Relaxed crystal structures

YbFe2Si2 (I4/mmm), relaxed in r2SCAN:
{"group": "I4/mmm", "cell": {"a": 3.824, "c": 10.453}, "sites": [["Yb", "2a", 0, 0, 0], ["Fe", "4d", 0, 0.5, 0.25], ["Si", "4e", 0, 0, 0.3861]]}

GdFeSi (P4/nmm), relaxed in PBE:
{"group": "P4/nmm", "origin": 2, "cell": {"a": 4.04, "c": 6.658}, "sites": [["Gd", "2c", 0.25, 0.25, 0.6862], ["Fe", "2a", 0.75, 0.25, 0], ["Si", "2c", 0.25, 0.25, 0.1737]]}

Mn3FeSi (P213), relaxed in r2SCAN:
{"group": "P2_13", "cell": {"a": 6.361}, "sites": [["Mn", "12b", 0.1326, 0.2025, 0.4547], ["Fe", "4a", 0.6802, 0.6802, 0.6802], ["Si", "4a", 0.0687, 0.0687, 0.0687]]}

Mn2Fe2Si (P212121), relaxed in r2SCAN:
{"group": "P2_12_12_1", "cell": {"a": 6.382, "b": 6.226, "c": 6.378}, "sites": [["Mn", "4a", 0.1266, 0.2081, 0.447], ["Mn", "4a", 0.4558, 0.1217, 0.2048], ["Fe", "4a", 0.1983, 0.4521, 0.1189], ["Fe", "4a", 0.6836, 0.6931, 0.6864], ["Si", "4a", 0.0724, 0.0675, 0.0655]]}

MnFe3Si (R3m), relaxed in r2SCAN:
{"group": "R3m", "cell": {"a": 4.03, "c": 12.303}, "sites": [["Si", "3a", 0, 0, 0], ["Mn", "3a", 0, 0, 0.2077], ["Fe", "3a", 0, 0, 0.4108], ["Fe", "3a", 0, 0, 0.6067], ["Fe", "3a", 0, 0, 0.7993]]}

Mn4Fe2Si3 (Amm2), relaxed in r2SCAN:
{"group": "Amm2", "cell": {"a": 3.141, "b": 11.095, "c": 6.439}, "sites": [["Mn", "2a", 0, 0, 0.268], ["Fe", "4d", 0, 0.134, 0.8724], ["Mn", "2b", 0.5, 0, 0.617], ["Mn", "4e", 0.5, 0.3002, 0.7007], ["Si", "4d", 0, 0.3332, 0.0066], ["Si", "2b", 0.5, 0, -0.0035]]}

Mn4Fe2Si2B (Amm2), relaxed in r2SCAN:
{"group": "Amm2", "cell": {"a": 3.063, "b": 10.976, "c": 6.209}, "sites": [["Mn", "2a", 0, 0, 0.25], ["Fe", "4d", 0, 0.124, 0.8986], ["Mn", "2b", 0.5, 0, 0.6384], ["Mn", "4e", 0.5, 0.3003, 0.7061], ["Si", "4d", 0, 0.336, 0.0155], ["B", "2b", 0.5, 0, 0.0037]]}

Mn4Fe2BeSi2 (Amm2), relaxed in r2SCAN:
{"group": "Amm2", "cell": {"a": 3.115, "b": 11.045, "c": 6.345}, "sites": [["Mn", "2a", 0, 0, 0.25], ["Fe", "4d", 0, 0.1264, 0.8781], ["Mn", "2b", 0.5, 0, 0.6151], ["Mn", "4e", 0.5, 0.2992, 0.697], ["Si", "4d", 0, 0.3338, 0.0035], ["Be", "2b", 0.5, 0, -0.0078]]}

Mn4Fe2BeSi2 (Amm2), relaxed in PBE:
{"group": "Amm2", "cell": {"a": 2.97, "b": 10.866, "c": 6.242}, "sites": [["Mn", "2a", 0, 0, 0.25], ["Fe", "4d", 0, 0.1278, 0.8757], ["Mn", "2b", 0.5, 0, 0.6101], ["Mn", "4e", 0.5, 0.3051, 0.6915], ["Si", "4d", 0, 0.3341, 0.0005], ["Be", "2b", 0.5, 0, -0.0098]]}
